Relaxed point defects in ZrSi (Cmcm)

Each is one defect in a periodic cell, named by the atoms that it adds and removes. Nearby atoms may have rearranged, and its site needn't be the most stable one. Unless it was free, the lattice is the bulk crystal's, which may come from another functional.

Ge in place of one Si atom (GeSi23Zr24), relaxed in r2SCAN:
48
Lattice="0 -9.9453 0 5.6521 4.9726 -7.5214 5.6521 -4.9726 7.5214" pbc="T T T"
Zr 5.657 -3.557 -6.58
Ge 5.657 -0.809 -6.579
Zr 5.657 -6.413 -4.703
Si 3.772 -4.196 -4.7
Si 7.543 -4.196 -4.7
Zr 3.755 -1.447 -4.682
Zr 7.56 -1.447 -4.682
Si 5.657 0.798 -4.679
Si 3.779 -5.741 -2.824
Si 7.536 -5.741 -2.824
Zr 5.657 -3.52 -2.821
Si 5.657 -0.769 -2.82
Zr 3.771 1.451 -2.816
Zr 7.544 1.45 -2.816
Zr 1.908 -6.42 -0.955
Zr 9.407 -6.419 -0.955
Si 1.891 -9.169 -0.937
Si 5.658 -9.17 -0.937
Si 9.424 -9.168 -0.937
Zr 5.657 -6.415 -0.939
Si 3.775 -4.197 -0.94
Si 7.539 -4.197 -0.94
Zr 3.773 -1.444 -0.938
Zr 7.541 -1.443 -0.939
Zr 3.774 -8.494 0.942
Zr 7.541 -8.494 0.942
Si 3.775 -5.741 0.942
Si 7.54 -5.741 0.942
Zr 1.896 -3.519 0.942
Zr 5.657 -3.523 0.942
Zr 9.418 -3.519 0.942
Si 1.894 -0.772 0.942
Si 5.657 -0.769 0.942
Si 9.421 -0.772 0.942
Zr 3.773 -11.389 2.823
Zr 7.541 -11.389 2.823
Si 5.658 -9.17 2.821
Zr 5.657 -6.415 2.823
Si 3.775 -4.197 2.824
Si 7.539 -4.197 2.824
Si 5.657 -10.714 4.704
Zr 3.771 -8.495 4.7
Zr 7.544 -8.495 4.7
Si 3.779 -5.741 4.708
Si 7.536 -5.741 4.708
Zr 5.657 -3.52 4.705
Si 5.657 -9.147 6.563
Zr 5.657 -6.414 6.587
